Relaxed structures: Ni3ZnO7

In Ni3ZnO7, a fraction x of the Zn atoms was replaced by Cd. Every composition used one cell of 22 atoms with 2 of these sites, and the atoms and the lattice relaxed.

Ni3ZnO7 (R-3), relaxed in GAM (VASP):
{"group": "R-3", "cell": {"a": 7.607, "c": 14.418}, "sites": [["Ni", "18f", 0.048, 0.807, 0.6666], ["O", "6c", 0, 0, 0.2646], ["O", "18f", 0.0451, 0.8077, 0.3989], ["O", "18f", 0.0532, 0.7884, 0.9268], ["Zn", "6c", 0, 0, 0.1249]]}

Ni6ZnCdO14 (R3), relaxed in PBEsol (VASP):
{"group": "R3", "cell": {"a": 7.431, "c": 14.711}, "sites": [["Cd", "3a", 0, 0, 0.8694], ["Ni", "9b", 0.0454, 0.8059, 0.6661], ["Ni", "9b", 0.1419, 0.4282, 0.0016], ["O", "3a", 0, 0, 0.267], ["O", "3a", 0, 0, 0.7273], ["O", "9b", 0.0473, 0.8085, 0.3986], ["O", "9b", 0.0518, 0.6076, 0.5969], ["O", "9b", 0.125, 0.4036, 0.7371], ["O", "9b", 0.1383, 0.4278, 0.2697], ["Zn", "3a", 0, 0, 0.1262]]}

Ni6ZnCdO14 (R3), relaxed in r2SCAN (VASP):
{"group": "R3", "cell": {"a": 7.411, "c": 14.849}, "sites": [["Cd", "3a", 0, 0, 0.8663], ["Ni", "9b", 0.0457, 0.8055, 0.6657], ["Ni", "9b", 0.1415, 0.4276, 0.002], ["O", "3a", 0, 0, 0.2678], ["O", "3a", 0, 0, 0.726], ["O", "9b", 0.0468, 0.8075, 0.3988], ["O", "9b", 0.0546, 0.6076, 0.5979], ["O", "9b", 0.1264, 0.4048, 0.7366], ["O", "9b", 0.1373, 0.4271, 0.2694], ["Zn", "3a", 0, 0, 0.1285]]}

Ni6ZnCdO14 (R3), relaxed in GAM (VASP):
{"group": "R3", "cell": {"a": 7.632, "c": 15.16}, "sites": [["Cd", "3a", 0, 0, 0.8675], ["Ni", "9b", 0.046, 0.8055, 0.6662], ["Ni", "9b", 0.1416, 0.4272, 0.0014], ["O", "3a", 0, 0, 0.2669], ["O", "3a", 0, 0, 0.7264], ["O", "9b", 0.047, 0.8085, 0.3972], ["O", "9b", 0.0549, 0.6086, 0.5981], ["O", "9b", 0.1249, 0.4034, 0.7373], ["O", "9b", 0.1375, 0.4277, 0.2708], ["Zn", "3a", 0, 0, 0.1265]]}

Ni3CdO7 (R-3), relaxed in PBEsol (VASP):
{"group": "R-3", "cell": {"a": 7.425, "c": 15.536}, "sites": [["Cd", "6c", 0, 0, 0.1373], ["Ni", "18f", 0.0461, 0.8067, 0.6648], ["O", "6c", 0, 0, 0.2753], ["O", "18f", 0.0455, 0.8053, 0.3951], ["O", "18f", 0.0587, 0.6075, 0.6003]]}

Ni3CdO7 (R-3), relaxed in r2SCAN (VASP):
{"group": "R-3", "cell": {"a": 7.406, "c": 15.666}, "sites": [["Cd", "6c", 0, 0, 0.1395], ["Ni", "18f", 0.0463, 0.8063, 0.6644], ["O", "6c", 0, 0, 0.2763], ["O", "18f", 0.0451, 0.8042, 0.3955], ["O", "18f", 0.0593, 0.7868, 0.9343]]}

Ni3CdO7 (R-3), relaxed in GAM (VASP):
{"group": "R-3", "cell": {"a": 7.638, "c": 15.9}, "sites": [["Cd", "6c", 0, 0, 0.1367], ["Ni", "18f", 0.0465, 0.8066, 0.665], ["O", "6c", 0, 0, 0.2754], ["O", "18f", 0.0451, 0.805, 0.3944], ["O", "18f", 0.0587, 0.7843, 0.9337]]}
